Relaxed structures from a DFT study of the reaction Si-CH3 + H2O → Si-OH + CH4 of one molecule with one Si-CH3 bond in organosilicate glass (SiCOH) with two methyl groups to three Si (modelled as Si27C18O45H54)

They can include metastable forms, forms that only their symmetry keeps from distorting, and reference structures, such as a clean host or a free molecule. Many lattices were held, and may come from another functional. Learned potentials proposed many of the starting structures, and made any amorphous part.

A cell of the film after the gas was taken out (18 C, 54 H, 45 O and 27 Si atoms), relaxed in r2SCAN+rVV10:
144
Lattice="12.1381 -0.1756 0.0355 -0.1779 12.2876 0.3125 0.0369 0.3095 12.2571" pbc="T T T"
O 11.977 0.599 0.167
O 1.115 7.158 0.186
H 10.78 5.083 0.354
C 4.355 10.512 0.431
Si 0.307 11.592 0.386
H 3.898 9.515 0.457
H 9.255 3.125 0.602
C 9.779 2.192 0.819
H 5.372 10.434 0.826
O 1.843 11.717 0.795
H 9.033 1.404 0.971
O 4.092 0.912 1.098
O 7.11 4.383 1.09
Si 10.685 9.119 1.188
Si 5.513 1.639 1.282
H 11.99 4.171 1.255
C 11.356 5.06 1.284
O 4.569 6.571 1.294
O 11.639 10.428 1.423
Si 3.328 11.675 1.417
Si 0.221 6.748 1.485
H 8.527 10.223 1.508
O 6.625 0.539 1.735
H 8.386 8.468 1.666
H 10.31 2.328 1.766
O 11.394 7.831 1.862
C 9.018 9.33 1.905
H 10.649 4.947 2.113
O 5.476 2.812 2.407
Si 6.585 4.01 2.608
O 1.205 6.497 2.753
Si 4.975 6.591 2.853
H 9.045 9.423 2.994
O 3.252 11.251 2.979
O 5.881 7.902 3.151
O 6.43 10.463 3.162
H 8.495 2.634 3.335
O 5.83 5.288 3.253
O 2.261 8.844 3.322
Si 6.825 12.019 3.398
H 12.039 2.171 3.563
H 1.333 3.386 3.624
O 8.42 12.152 3.627
C 7.968 3.518 3.703
H 11.556 12.15 3.679
H 8.692 4.336 3.794
O 3.639 6.616 3.76
Si 2.166 7.286 3.775
H 11.126 10.466 3.951
Si 5.916 9.224 4.073
Si 3.007 10.083 4.056
C 0.461 3.023 4.181
O 6.194 0.305 4.362
H 11.964 3.71 4.441
H 10.853 6.125 4.382
C 11.107 11.462 4.4
O 4.433 9.554 4.622
H 7.598 3.287 4.707
H 10.719 7.823 4.851
Si 9.417 11.936 4.91
C 10.856 6.808 5.238
O 1.589 7.216 5.272
O 6.895 9.024 5.339
O 2.147 10.622 5.301
H 11.754 11.429 5.282
O 1.881 0.876 5.367
O 9.565 1.054 5.424
Si 0.988 2.172 5.729
O 8.82 10.743 5.844
Si 5.773 0.143 5.938
H 9.99 6.568 5.865
H 10.075 4.036 6.228
Si 0.281 6.853 6.165
Si 2.425 11.864 6.328
H 5.678 2.545 6.362
O 4.02 12.13 6.364
Si 7.518 10.017 6.488
O 11.846 1.521 6.662
O 1.911 3.139 6.66
O 0.479 5.338 6.718
H 3.663 5.595 6.749
Si 10.23 1.65 6.79
C 6.155 1.689 6.853
H 7.232 1.864 6.903
O 6.413 11.156 6.867
C 9.74 3.403 7.055
H 8.658 3.527 7.164
O 0.256 7.869 7.432
Si 1.625 4.488 7.516
H 8.795 8.321 7.635
C 3.201 5.417 7.726
H 5.767 1.63 7.875
C 7.99 9 7.934
H 0.69 11.251 7.929
O 9.713 0.716 8.009
H 10.221 3.774 7.967
C 1.76 11.473 7.989
H 3.042 6.386 8.208
H 3.909 4.845 8.337
H 7.141 8.397 8.27
H 2.252 10.6 8.429
H 1.886 12.319 8.672
H 8.353 9.601 8.771
O 0.933 4.09 8.932
H 9.821 6.702 8.908
Si -0.06 7.869 9.02
H 11.018 5.499 9.422
O 11.684 9.228 9.412
Si 9.464 0.264 9.539
C 10.712 6.545 9.524
H 6.963 11.813 9.539
H 7.158 4.081 9.581
O 1.307 7.462 9.809
C 7.671 0.17 9.936
H 7.204 1.16 9.912
O 9.943 11.075 10.049
H 2.188 1.588 10.31
H 6.399 7.649 10.302
H 3.421 2.866 10.357
H 8.137 5.272 10.445
O 10.205 1.32 10.519
Si 1.174 3.813 10.511
C 7.685 4.278 10.522
H 8.491 3.544 10.612
H 10.426 6.722 10.567
Si 11.148 10.16 10.599
C 2.464 2.539 10.78
O 0.203 11.286 11.139
O 11.875 3.221 11.185
O 1.62 5.211 11.212
Si 1.884 6.8 11.163
O 3.471 7.096 11.202
H 7.347 12.054 11.257
C 6.226 7.79 11.373
H 6.014 8.849 11.546
O 5.203 5.145 11.623
H 4.442 11.138 11.641
Si 10.994 1.989 11.766
H 2.627 2.351 11.844
O 10.611 9.224 11.819
Si 6.496 4.193 11.919
H 7.158 7.545 11.897
Si 4.854 6.71 11.951
O 5.997 2.645 12.137
